Relaxed point defects in Sc3CoSi2 (Pnma)

Each is one defect in a periodic cell, named by the atoms that it adds and removes. Nearby atoms may have rearranged, and its site needn't be the most stable one. Unless it was free, the lattice is the bulk crystal's, which may come from another functional.

One Sc vacancy (Co12Sc35Si24, net moment 8.6 μB), relaxed in r2SCAN:
71
Lattice="0 0 9.9082 10.6984 0 0 0 12.0581 0" pbc="T T T"
Si 8.728 5.049 0.005
Si 8.728 9.018 0.005
Si 1.984 3.057 0.066
Si 1.984 11.011 0.066
Co 6.078 1.005 0.63
Sc 3.911 5.148 0.759
Sc 3.911 8.92 0.759
Co 6.704 5.033 1.21
Co 6.704 9.034 1.21
Sc 0.532 1.005 1.305
Sc 0.562 5.068 1.326
Sc 0.562 9 1.326
Si 5.461 3.026 1.606
Si 5.461 11.042 1.606
Si 5.549 7.034 1.81
Sc 8.24 2.941 1.933
Sc 8.24 11.126 1.933
Sc 8.305 7.034 1.956
Sc 2.937 2.891 2.869
Sc 2.937 11.176 2.869
Sc 2.953 7.034 3.119
Si 0.162 3.014 3.185
Si 0.162 11.054 3.185
Si 0.158 7.034 3.313
Sc 5.901 1.005 3.583
Sc 5.884 4.926 3.644
Sc 5.884 9.142 3.644
Co 1.31 1.005 3.766
Co 1.339 5.018 3.793
Co 1.339 9.05 3.793
Sc 9.264 4.988 4.234
Sc 9.264 9.079 4.234
Sc 9.32 1.005 4.296
Si 7.358 2.968 4.911
Si 7.335 7.034 4.892
Si 7.358 11.1 4.911
Si 3.339 1.005 4.978
Si 3.346 4.942 5.009
Si 3.346 9.126 5.009
Sc 1.402 2.98 5.603
Sc 1.402 11.088 5.603
Sc 1.463 7.034 5.71
Co 9.406 7.034 6.039
Co 9.356 3.019 6.159
Co 9.356 11.049 6.159
Sc 4.776 7.034 6.252
Sc 4.792 2.949 6.365
Sc 4.792 11.119 6.365
Si 10.559 5.015 6.638
Si 10.559 9.053 6.638
Si 10.558 1.005 6.717
Sc 7.762 5.049 6.839
Sc 7.762 9.019 6.839
Sc 7.762 1.005 6.908
Sc 2.424 4.931 7.994
Sc 2.424 9.137 7.994
Sc 2.427 1.005 8.129
Si 5.184 5 8.239
Si 5.184 9.067 8.239
Si 5.237 1.005 8.302
Sc 10.168 3.022 8.603
Sc 10.154 7.034 8.554
Sc 10.168 11.046 8.603
Co 4.025 7.034 8.669
Sc 6.9 3.141 9.136
Sc 6.9 10.927 9.136
Sc 6.769 7.034 9.246
Co 4.264 2.807 9.4
Co 4.264 11.261 9.4
Si 8.551 1.005 9.843
Si 1.994 7.034 9.866

One Co vacancy (Co11Sc36Si24, net moment 1.7 μB), relaxed in r2SCAN:
71
Lattice="0 0 9.9082 10.6984 0 0 0 12.0581 0" pbc="T T T"
Si 2.014 7.034 0.014
Si 2.027 3.001 0.08
Si 2.027 11.067 0.08
Sc 3.951 1.005 0.692
Sc 3.93 5.041 0.685
Sc 3.93 9.027 0.685
Co 6.649 1.005 1.156
Co 6.665 5.028 1.175
Co 6.665 9.04 1.175
Sc 0.55 5.037 1.313
Sc 0.55 9.031 1.313
Sc 0.55 1.005 1.368
Si 5.492 3.028 1.72
Si 5.498 7.034 1.728
Si 5.492 11.04 1.72
Sc 8.28 3.004 1.927
Sc 8.275 7.034 1.918
Sc 8.28 11.063 1.927
Sc 2.933 3.014 3.008
Sc 2.925 7.034 3.038
Sc 2.933 11.054 3.008
Si 0.111 3.047 3.198
Si 0.146 7.034 3.246
Si 0.111 11.021 3.198
Sc 5.892 1.005 3.627
Sc 5.899 5.018 3.645
Sc 5.899 9.05 3.645
Co 1.31 5.024 3.807
Co 1.31 9.044 3.807
Sc 9.318 1.005 4.292
Sc 9.265 5.04 4.257
Sc 9.265 9.027 4.257
Si 7.372 3.003 4.92
Si 7.364 7.034 4.926
Si 7.372 11.065 4.92
Si 3.34 1.005 4.95
Si 3.332 5.007 4.991
Si 3.332 9.061 4.991
Sc 1.393 2.964 5.626
Sc 1.393 11.104 5.626
Sc 1.438 7.034 5.659
Co 9.401 2.998 6.104
Co 9.395 7.034 6.125
Co 9.401 11.07 6.104
Sc 4.789 2.996 6.254
Sc 4.791 7.034 6.254
Sc 4.789 11.072 6.254
Si 10.57 5.01 6.663
Si 10.57 9.058 6.663
Si 10.553 1.005 6.759
Sc 7.78 1.005 6.897
Sc 7.778 5.021 6.882
Sc 7.778 9.047 6.882
Sc 2.404 1.005 7.998
Sc 2.417 4.998 7.978
Sc 2.417 9.069 7.978
Si 5.199 1.005 8.188
Si 5.201 5.019 8.173
Si 5.201 9.048 8.173
Sc 10.149 3.013 8.616
Sc 10.147 7.034 8.585
Sc 10.149 11.055 8.616
Co 4.03 3.014 8.736
Co 4.028 7.034 8.71
Co 4.03 11.054 8.736
Sc 6.768 3.016 9.211
Sc 6.761 7.034 9.208
Sc 6.768 11.052 9.211
Si 8.676 1.005 9.874
Si 8.676 5.025 9.863
Si 8.676 9.043 9.863

One Si vacancy (Co12Sc36Si23, net moment 2.5 μB), relaxed in r2SCAN:
71
Lattice="0 0 9.9082 10.6984 0 0 0 12.0581 0" pbc="T T T"
Si 2.017 7.034 0.03
Si 2.019 3.02 0.054
Si 2.019 11.047 0.054
Sc 3.983 1.005 0.676
Sc 3.926 5.017 0.689
Sc 3.926 9.051 0.689
Co 6.65 5.02 1.159
Co 6.65 9.048 1.159
Sc 0.568 1.005 1.35
Co 6.693 1.005 1.262
Sc 0.544 5.02 1.305
Sc 0.544 9.047 1.305
Si 5.509 3.01 1.744
Si 5.487 7.034 1.704
Si 5.509 11.058 1.744
Sc 8.295 3.018 1.929
Sc 8.27 7.034 1.922
Sc 8.295 11.05 1.929
Sc 2.9 3.038 2.968
Sc 2.921 7.034 3.01
Sc 2.9 11.029 2.968
Si 0.157 3.013 3.233
Si 0.14 7.034 3.215
Si 0.157 11.055 3.233
Sc 5.948 1.005 3.632
Sc 5.909 5.034 3.637
Sc 5.909 9.034 3.637
Co 1.318 5.035 3.766
Co 1.318 9.032 3.766
Co 1.444 1.005 3.891
Sc 9.307 1.005 4.25
Sc 9.286 5.033 4.267
Sc 9.286 9.034 4.267
Si 7.379 3.014 4.907
Si 7.369 7.034 4.93
Si 7.379 11.053 4.907
Si 3.339 5.003 4.978
Si 3.339 9.065 4.978
Sc 1.415 3.058 5.634
Sc 1.416 7.034 5.629
Sc 1.415 11.009 5.634
Co 9.408 3.008 6.114
Co 9.389 7.034 6.14
Co 9.408 11.06 6.114
Sc 4.841 3.09 6.276
Sc 4.805 7.034 6.273
Sc 4.841 10.978 6.276
Si 10.611 1.005 6.638
Si 10.557 5.028 6.68
Si 10.557 9.04 6.68
Sc 7.77 1.005 6.845
Sc 7.78 5.011 6.89
Sc 7.78 9.056 6.89
Sc 2.428 5.026 7.972
Sc 2.428 9.042 7.972
Sc 2.34 1.005 8.084
Si 5.127 1.005 8.052
Si 5.218 5.022 8.204
Si 5.218 9.046 8.204
Sc 10.14 3.004 8.59
Sc 10.141 7.034 8.602
Sc 10.14 11.063 8.59
Co 4.011 3.009 8.688
Co 4.05 7.034 8.75
Co 4.011 11.059 8.688
Sc 6.744 2.966 9.218
Sc 6.785 7.034 9.21
Sc 6.744 11.102 9.218
Si 8.675 1.005 9.884
Si 8.669 5.009 9.859
Si 8.669 9.059 9.859
